Relaxed structures: Ra2TeH2

Films of Ra2TeH2 with (101) faces were cut to different thicknesses. Each has the bulk's composition, and bare surfaces. Indices refer to the conventional cell of the ordered crystal (I4/mmm). The in-plane lattice was held at the bulk's, and all atoms relaxed.

The (101) surface of Ra2TeH2 (I4/mmm), 4.2 Å film, relaxed in HSE06 (VASP):
5
Lattice="4.4992 0 0 -2.2496 7.572 0 0 0 16.0565" pbc="T T F"
H 0 2.405 6.91
Ra 2.25 0.962 6.987
Te 2.25 6.211 8.028
H 2.25 2.445 9.147
Ra 0 3.889 9.069

The (101) surface of Ra2TeH2 (I4/mmm), 4.2 Å film, relaxed in PBEsol (VASP):
5
Lattice="4.4474 0 0 -2.2237 7.4175 0 0 0 16.0565" pbc="T T F"
Ra 2.224 0.963 6.933
H 0 2.391 6.958
Te 2.224 6.085 8.028
H 2.224 2.36 9.099
Ra 0 3.789 9.123

The (101) surface of Ra2TeH2 (I4/mmm), 4.2 Å film, relaxed in r2SCAN (VASP):
5
Lattice="4.5266 0 0 -2.2633 7.5697 0 0 0 16.0565" pbc="T T F"
H 0 2.423 6.902
Ra 2.263 0.971 6.967
Te 2.263 6.209 8.028
Ra 0 3.878 9.089
H 2.263 2.426 9.154

The (101) surface of Ra2TeH2 (I4/mmm), 8.5 Å film, relaxed in HSE06 (VASP):
10
Lattice="4.4992 0 0 -2.2496 7.572 0 0 0 20.2992" pbc="T T F"
Ra 2.25 0.841 6.711
H 0 2.289 6.749
Te 2.25 6.249 8.176
H 2.25 1.98 9.02
Ra 0 3.589 9.284
Ra 0 7.473 11.015
H 0 1.51 11.279
Te 2.25 4.813 12.123
H 2.25 1.2 13.551
Ra 0 2.648 13.589

The (101) surface of Ra2TeH2 (I4/mmm), 8.5 Å film, relaxed in PBEsol (VASP):
10
Lattice="4.4474 0 0 -2.2237 7.4175 0 0 0 20.2992" pbc="T T F"
Ra 2.224 0.855 6.712
H 0 2.283 6.813
Te 2.224 6.155 8.215
H 2.224 1.932 9.024
Ra 0 3.513 9.309
Ra 0 7.323 10.991
H 0 1.486 11.275
Te 2.224 4.681 12.084
H 2.224 1.135 13.486
Ra 0 2.564 13.587

The (101) surface of Ra2TeH2 (I4/mmm), 8.5 Å film, relaxed in r2SCAN (VASP):
10
Lattice="4.5266 0 0 -2.2633 7.5697 0 0 0 20.2992" pbc="T T F"
Ra 2.263 0.862 6.689
H 0 2.311 6.74
Te 2.263 6.247 8.153
H 2.263 1.981 9.018
Ra 0 3.589 9.288
Ra 0 7.47 11.011
H 0 1.508 11.281
Te 2.263 4.811 12.147
H 2.263 1.177 13.559
Ra 0 2.627 13.61

The (101) surface of Ra2TeH2 (I4/mmm), 12.7 Å film, relaxed in HSE06 (VASP):
15
Lattice="4.4992 0 0 -2.2496 7.572 0 0 0 24.5419" pbc="T T F"
Ra 2.25 0.821 6.667
H 0 2.237 6.779
Te 2.25 6.145 8.06
H 2.25 1.967 8.976
Ra 0 3.536 9.326
Ra 0 7.395 10.825
H 0 1.415 11.143
Te 2.25 4.85 12.271
H 2.25 0.713 13.399
Ra 0 2.306 13.717
Ra 0 6.165 15.216
H 0 0.162 15.566
Te 2.25 3.556 16.482
H 0 7.464 17.763
Ra 0 1.308 17.875

The (101) surface of Ra2TeH2 (I4/mmm), 12.7 Å film, relaxed in PBEsol (VASP):
15
Lattice="4.4474 0 0 -2.2237 7.4175 0 0 0 24.5419" pbc="T T F"
Ra 2.224 0.873 6.705
H 0 2.265 6.893
Te 2.224 6.067 8.106
H 2.224 1.957 9.014
Ra 0 3.502 9.386
Ra 0 7.267 10.827
H 0 1.399 11.157
Te 2.224 4.751 12.271
H 2.224 0.686 13.385
Ra 0 2.236 13.715
Ra 0 6.001 15.155
H 0 0.129 15.528
Te 2.224 3.436 16.436
H 0 7.238 17.648
Ra 0 1.212 17.837

The (101) surface of Ra2TeH2 (I4/mmm), 12.7 Å film, relaxed in r2SCAN (VASP):
15
Lattice="4.5266 0 0 -2.2633 7.5697 0 0 0 24.5419" pbc="T T F"
Ra 2.263 0.858 6.633
H 0 2.277 6.755
Te 2.263 6.162 8.029
H 2.263 1.984 8.961
Ra 0 3.553 9.319
Ra 0 7.406 10.812
H 0 1.419 11.14
Te 2.263 4.849 12.271
H 2.263 0.709 13.402
Ra 0 2.292 13.73
Ra 0 6.145 15.223
H 0 0.145 15.581
Te 2.263 3.536 16.513
H 0 7.421 17.787
Ra 0 1.27 17.908
